Relaxed structures from a DFT study of Rh(cyclo[CCHCHCHCH])(C2H4)2 adsorbed on Si-terminated MnP-type RhSi(011) (axes b < a < c)

They can include metastable forms and reference structures, such as a clean host or a free molecule. Learned potentials proposed many of the starting structures, and made any amorphous part.

A slab (C9H12Rh49Si48), relaxed in rev-vdW-DF2 with the first 48 atoms held:
118
Lattice="13.2151 0 0 -5.5688 11.9845 0 0 0 25" pbc="T T F"
Si 12.645 1.027 6
Si 5.431 1.414 6
Si 7.949 4.023 6
Si 0.735 4.41 6
Si 3.253 7.019 6
Si 9.255 7.406 6
Si -1.443 10.016 6
Si 4.559 10.403 6
Rh 10.353 0.718 6.726
Rh 1.421 2.201 6.726
Rh 5.657 3.714 6.726
Rh 9.94 5.197 6.726
Rh 0.961 6.71 6.726
Rh 5.244 8.194 6.726
Rh -3.735 9.707 6.726
Rh 0.548 11.19 6.726
Rh 3.475 0.243 6.992
Rh 7.711 1.756 6.992
Rh -1.221 3.239 6.992
Rh 3.015 4.752 6.992
Rh 7.298 6.235 6.992
Rh -1.681 7.748 6.992
Rh 2.602 9.231 6.992
Rh 6.838 10.744 6.992
Si 3.701 2.543 7.718
Si 9.702 2.93 7.718
Si -0.995 5.539 7.718
Si 5.006 5.926 7.718
Si 7.524 8.535 7.718
Si 0.31 8.922 7.718
Si 2.828 11.531 7.718
Si -4.386 11.918 7.718
Si 0.161 2.173 8.795
Si 6.162 2.559 8.795
Si 8.68 5.169 8.795
Si 1.466 5.556 8.795
Si 3.984 8.165 8.795
Si -3.23 8.552 8.795
Si -0.712 11.161 8.795
Si 5.289 11.548 8.795
Rh 6.848 0.35 9.521
Rh 11.084 1.863 9.521
Rh 2.152 3.346 9.521
Rh 6.388 4.859 9.521
Rh -2.544 6.343 9.521
Rh 1.692 7.856 9.521
Rh 5.975 9.339 9.521
Rh -3.004 10.852 9.521
Rh 4.225 1.391 9.735
Rh 8.437 2.935 9.706
Rh -0.477 4.387 9.74
Rh 3.734 5.92 9.715
Rh 8.054 7.383 9.729
Rh -0.956 8.912 9.731
Rh 3.372 10.382 9.713
Rh 7.562 11.912 9.711
Si 9.124 0.744 10.42
Si 1.921 1.076 10.474
Si 4.423 3.706 10.469
Si 10.447 4.063 10.514
Si -0.278 6.706 10.5
Si 5.771 7.067 10.461
Si 8.245 9.694 10.471
Si 1.068 10.071 10.474
Si 5.612 0.412 11.71
Si 11.63 0.797 11.676
Si 0.872 3.436 11.677
Si 7.009 3.776 11.668
Si 9.423 6.412 11.696
Si 2.216 6.792 11.702
Si 4.783 9.355 11.669
Si -2.425 9.731 11.68
Rh 7.676 1.534 12.135
Rh 3.291 0.126 12.238
Rh 2.983 4.544 12.229
Rh 7.101 6.15 12.243
Rh 2.459 9.142 12.212
Rh 6.82 10.563 12.18
Rh -1.416 3.127 12.293
Rh -1.69 7.533 12.26
Rh 4.102 11.529 12.319
Rh 4.476 7.086 12.381
Rh -0.189 10.103 12.428
Rh 0.688 1.136 12.487
Rh 5.002 2.617 12.475
Rh 9.217 4.107 12.522
Rh 0.296 5.614 12.48
Rh 8.776 8.587 12.475
Si 2.69 2.314 13.008
Si 5.222 4.93 13.035
Si -4.205 10.893 13.041
Si -2 5.304 13.093
Si 9.858 1.825 13.242
Si 1.834 11.273 13.15
Si 0.577 7.958 13.322
Si 6.455 8.332 13.286
H 3.832 7.77 14.596
C 9.748 0.778 14.831
Rh 3.252 10.406 14.915
C 5.828 8.513 15.084
H 6.131 11.711 15.098
C 1.105 7.981 15.155
C 4.297 8.547 15.23
H 1.88 7.2 15.253
H 7.602 1.216 15.404
C 5.114 11.878 15.447
C 8.502 0.629 15.578
H 6.205 7.599 15.59
H 6.33 9.361 15.578
C 1.584 9.325 15.713
H 0.759 10.055 15.695
H 0.25 7.627 15.765
H 4.017 8.313 16.273
C 4.494 11.241 16.572
C 3.15 11.723 16.668
H 1.888 9.181 16.764
H 4.973 10.547 17.259
H 2.435 11.484 17.451

A slab (C9H12Rh49Si48), relaxed in rev-vdW-DF2 with the first 48 atoms held:
118
Lattice="13.2151 0 0 -5.5688 11.9845 0 0 0 25" pbc="T T F"
Si 12.645 1.027 6
Si 5.431 1.414 6
Si 7.949 4.023 6
Si 0.735 4.41 6
Si 3.253 7.019 6
Si 9.255 7.406 6
Si -1.443 10.016 6
Si 4.559 10.403 6
Rh 10.353 0.718 6.726
Rh 1.421 2.201 6.726
Rh 5.657 3.714 6.726
Rh 9.94 5.197 6.726
Rh 0.961 6.71 6.726
Rh 5.244 8.194 6.726
Rh -3.735 9.707 6.726
Rh 0.548 11.19 6.726
Rh 3.475 0.243 6.992
Rh 7.711 1.756 6.992
Rh -1.221 3.239 6.992
Rh 3.015 4.752 6.992
Rh 7.298 6.235 6.992
Rh -1.681 7.748 6.992
Rh 2.602 9.231 6.992
Rh 6.838 10.744 6.992
Si 3.701 2.543 7.718
Si 9.702 2.93 7.718
Si -0.995 5.539 7.718
Si 5.006 5.926 7.718
Si 7.524 8.535 7.718
Si 0.31 8.922 7.718
Si 2.828 11.531 7.718
Si -4.386 11.918 7.718
Si 0.161 2.173 8.795
Si 6.162 2.559 8.795
Si 8.68 5.169 8.795
Si 1.466 5.556 8.795
Si 3.984 8.165 8.795
Si -3.23 8.552 8.795
Si -0.712 11.161 8.795
Si 5.289 11.548 8.795
Rh 6.848 0.35 9.521
Rh 11.084 1.863 9.521
Rh 2.152 3.346 9.521
Rh 6.388 4.859 9.521
Rh -2.544 6.343 9.521
Rh 1.692 7.856 9.521
Rh 5.975 9.339 9.521
Rh -3.004 10.852 9.521
Rh 4.226 1.386 9.746
Rh 8.44 2.919 9.727
Rh -0.471 4.391 9.732
Rh 3.74 5.906 9.744
Rh 8.049 7.393 9.739
Rh 3.357 10.388 9.727
Rh 7.564 11.914 9.727
Rh -0.938 8.945 9.778
Si 9.119 0.709 10.491
Si 1.953 1.091 10.467
Si 4.416 3.697 10.506
Si 10.447 4.077 10.475
Si -0.272 6.702 10.482
Si 5.75 7.074 10.475
Si 8.241 9.705 10.492
Si 1.089 10.075 10.464
Si 5.668 0.443 11.595
Si 11.655 0.754 11.651
Si 0.929 3.406 11.672
Si 6.992 3.779 11.66
Si 9.424 6.448 11.671
Si 2.295 6.755 11.665
Si 4.712 9.438 11.667
Si -2.472 9.782 11.674
Rh 7.708 1.58 12.244
Rh -1.393 3.135 12.235
Rh 2.4 9.142 12.239
Rh 3.379 0.157 12.315
Rh 2.986 4.54 12.292
Rh 7.119 6.152 12.263
Rh -1.703 7.551 12.267
Rh 6.802 10.527 12.253
Rh 0.67 1.083 12.37
Rh -0.251 10.127 12.447
Rh 5.003 2.611 12.518
Rh 9.225 4.146 12.488
Rh 0.307 5.603 12.486
Rh 4.512 7.141 12.486
Rh 8.815 8.629 12.506
Rh 4.101 11.602 12.505
Si 5.212 4.933 13.036
Si -1.996 5.317 13.027
Si 0.536 7.92 13.045
Si 9.918 1.925 13.068
Si 6.499 8.321 13.052
Si 1.815 11.291 13.193
Si 2.605 2.34 13.253
Si -4.261 10.919 13.263
C 4.217 0.252 14.425
C -0.541 11.042 14.531
Rh 2.128 0.528 14.777
C 5.105 1.354 14.789
H -0.974 10.073 14.8
H 12.572 1.096 14.918
H 4.785 2.387 14.943
C 0.836 11.427 14.973
C 6.348 0.879 15.174
H 0.853 3.048 15.276
H -2.949 9.736 15.448
H 7.179 1.489 15.527
C 0.146 1.044 15.671
H 1.385 10.78 15.669
C 0.993 2.141 15.868
C -3.588 10.522 15.859
H -4.623 10.214 16.02
H -0.026 0.321 16.471
C -3.023 11.544 16.662
H 1.528 2.279 16.809
H -1.952 11.538 16.869
H 1.938 0.029 17.44

A slab (C9H12Rh49Si48), relaxed in rev-vdW-DF2 with the first 48 atoms held:
118
Lattice="13.2151 0 0 -5.5688 11.9845 0 0 0 25" pbc="T T F"
Si 12.645 1.027 6
Si 5.431 1.414 6
Si 7.949 4.023 6
Si 0.735 4.41 6
Si 3.253 7.019 6
Si 9.255 7.406 6
Si -1.443 10.016 6
Si 4.559 10.403 6
Rh 10.353 0.718 6.726
Rh 1.421 2.201 6.726
Rh 5.657 3.714 6.726
Rh 9.94 5.197 6.726
Rh 0.961 6.71 6.726
Rh 5.244 8.194 6.726
Rh -3.735 9.707 6.726
Rh 0.548 11.19 6.726
Rh 3.475 0.243 6.992
Rh 7.711 1.756 6.992
Rh -1.221 3.239 6.992
Rh 3.015 4.752 6.992
Rh 7.298 6.235 6.992
Rh -1.681 7.748 6.992
Rh 2.602 9.231 6.992
Rh 6.838 10.744 6.992
Si 3.701 2.543 7.718
Si 9.702 2.93 7.718
Si -0.995 5.539 7.718
Si 5.006 5.926 7.718
Si 7.524 8.535 7.718
Si 0.31 8.922 7.718
Si 2.828 11.531 7.718
Si -4.386 11.918 7.718
Si 0.161 2.173 8.795
Si 6.162 2.559 8.795
Si 8.68 5.169 8.795
Si 1.466 5.556 8.795
Si 3.984 8.165 8.795
Si -3.23 8.552 8.795
Si -0.712 11.161 8.795
Si 5.289 11.548 8.795
Rh 6.848 0.35 9.521
Rh 11.084 1.863 9.521
Rh 2.152 3.346 9.521
Rh 6.388 4.859 9.521
Rh -2.544 6.343 9.521
Rh 1.692 7.856 9.521
Rh 5.975 9.339 9.521
Rh -3.004 10.852 9.521
Rh 4.23 1.394 9.698
Rh 8.435 2.913 9.724
Rh -0.465 4.388 9.714
Rh 3.741 5.923 9.732
Rh 8.062 7.394 9.743
Rh -0.959 8.911 9.729
Rh 3.351 10.379 9.708
Rh 7.561 11.905 9.728
Si 1.921 1.086 10.446
Si 9.124 0.695 10.489
Si 4.417 3.702 10.473
Si 10.463 4.085 10.453
Si -0.271 6.707 10.501
Si 5.756 7.075 10.474
Si 8.252 9.703 10.494
Si 1.042 10.068 10.482
Si 5.618 0.428 11.659
Si 11.7 0.757 11.676
Si 0.903 3.429 11.67
Si 6.98 3.752 11.657
Si 9.493 6.387 11.699
Si 2.241 6.805 11.739
Si 4.755 9.452 11.664
Si -2.423 9.778 11.651
Rh 3.321 0.175 12.136
Rh -1.405 3.138 12.193
Rh 2.992 4.565 12.241
Rh 7.133 6.135 12.237
Rh 2.448 9.16 12.178
Rh 7.694 1.533 12.259
Rh -1.702 7.547 12.273
Rh 6.873 10.537 12.275
Rh 9.196 4.11 12.395
Rh 0.287 5.592 12.45
Rh 0.713 1.123 12.464
Rh 4.997 2.623 12.49
Rh 4.529 7.153 12.481
Rh 8.867 8.574 12.459
Rh -0.199 10.09 12.501
Rh 4.143 11.614 12.51
Si 2.696 2.301 13.032
Si 5.224 4.937 13.017
Si 6.558 8.318 13.04
Si 9.939 1.945 13.052
Si 1.816 11.264 13.061
Si -1.991 5.289 13.275
Si 0.52 7.921 13.35
Si -4.111 10.92 13.253
H -1.366 11.609 14.693
Rh -2.011 8.461 14.943
C -3.329 10.512 14.904
H 9.163 6.843 14.95
C 10.661 5.311 15.088
H 9.856 4.556 15.194
C 0.913 7.861 15.205
C -1.961 10.867 15.223
C -3.083 6.686 15.449
H 1.756 7.179 15.429
H 1.209 8.88 15.505
H -1.739 4.959 15.74
H -0.52 6.342 15.663
C -0.396 7.415 15.823
H 8.489 9.107 15.946
C -3.746 9.577 15.896
C -1.552 10.144 16.369
H 9.98 6.765 16.538
C -2.659 9.342 16.807
H -0.468 7.618 16.904
H -0.584 10.216 16.86
H -2.689 8.729 17.704

A slab (C9H12Rh49Si48), relaxed in rev-vdW-DF2 with the first 48 atoms held:
118
Lattice="13.2151 0 0 -5.5688 11.9845 0 0 0 25" pbc="T T F"
Si 12.645 1.027 6
Si 5.431 1.414 6
Si 7.949 4.023 6
Si 0.735 4.41 6
Si 3.253 7.019 6
Si 9.255 7.406 6
Si -1.443 10.016 6
Si 4.559 10.403 6
Rh 10.353 0.718 6.726
Rh 1.421 2.201 6.726
Rh 5.657 3.714 6.726
Rh 9.94 5.197 6.726
Rh 0.961 6.71 6.726
Rh 5.244 8.194 6.726
Rh -3.735 9.707 6.726
Rh 0.548 11.19 6.726
Rh 3.475 0.243 6.992
Rh 7.711 1.756 6.992
Rh -1.221 3.239 6.992
Rh 3.015 4.752 6.992
Rh 7.298 6.235 6.992
Rh -1.681 7.748 6.992
Rh 2.602 9.231 6.992
Rh 6.838 10.744 6.992
Si 3.701 2.543 7.718
Si 9.702 2.93 7.718
Si -0.995 5.539 7.718
Si 5.006 5.926 7.718
Si 7.524 8.535 7.718
Si 0.31 8.922 7.718
Si 2.828 11.531 7.718
Si -4.386 11.918 7.718
Si 0.161 2.173 8.795
Si 6.162 2.559 8.795
Si 8.68 5.169 8.795
Si 1.466 5.556 8.795
Si 3.984 8.165 8.795
Si -3.23 8.552 8.795
Si -0.712 11.161 8.795
Si 5.289 11.548 8.795
Rh 6.848 0.35 9.521
Rh 11.084 1.863 9.521
Rh 2.152 3.346 9.521
Rh 6.388 4.859 9.521
Rh -2.544 6.343 9.521
Rh 1.692 7.856 9.521
Rh 5.975 9.339 9.521
Rh -3.004 10.852 9.521
Rh 4.231 1.396 9.734
Rh 8.437 2.93 9.713
Rh -0.473 4.384 9.721
Rh 3.753 5.937 9.744
Rh 8.042 7.38 9.728
Rh -0.954 8.923 9.716
Rh 3.354 10.371 9.748
Rh 7.567 11.913 9.703
Si 9.108 0.722 10.435
Si -0.275 6.723 10.44
Si 8.253 9.695 10.446
Si 1.937 1.069 10.48
Si 4.434 3.704 10.479
Si 10.444 4.076 10.487
Si 5.745 7.089 10.514
Si 1.067 10.07 10.509
Si 0.906 3.406 11.649
Si 11.716 0.801 11.654
Si 6.998 3.8 11.671
Si 9.405 6.429 11.666
Si 2.244 6.794 11.683
Si 4.789 9.39 11.697
Si -2.385 9.762 11.678
Si 5.671 0.409 11.754
Rh 7.713 1.576 12.194
Rh 3.001 4.555 12.23
Rh -1.7 7.538 12.199
Rh 6.849 10.579 12.162
Rh 3.331 0.139 12.251
Rh -1.404 3.144 12.26
Rh 7.086 6.185 12.256
Rh 2.472 9.128 12.279
Rh 0.279 5.569 12.367
Rh 8.811 8.604 12.434
Rh 4.146 11.595 12.372
Rh 0.73 1.145 12.508
Rh 5.023 2.63 12.498
Rh 9.22 4.163 12.501
Rh -0.154 10.106 12.476
Rh 4.459 7.168 12.561
Si 9.902 1.913 13.019
Si 2.725 2.322 13.024
Si -4.174 10.897 13.043
Si 5.219 4.961 13.062
Si -1.99 5.34 13.055
Si 0.485 7.884 13.226
Si 6.53 8.359 13.297
Si 1.881 11.285 13.298
H 4.389 10.669 14.534
H 2.026 5.46 14.683
C 1.072 7.493 14.945
Rh 3.21 8.322 14.96
C 6.34 8.758 15.141
C 2.392 11.323 15.14
H 6.293 9.858 15.216
C 1.92 6.366 15.276
C 3.6 10.373 15.263
H 8.271 0.378 15.358
H 7.292 8.464 15.633
H 5.304 6.983 15.767
C 5.161 8.075 15.79
H 1.581 11.09 15.843
C 1.245 8.46 15.988
H 0.709 9.401 16.055
H 4.055 10.472 16.266
C 2.639 6.675 16.446
H 5.05 8.392 16.84
H 3.383 6.042 16.925
C 2.238 7.982 16.899
H 2.579 8.482 17.803
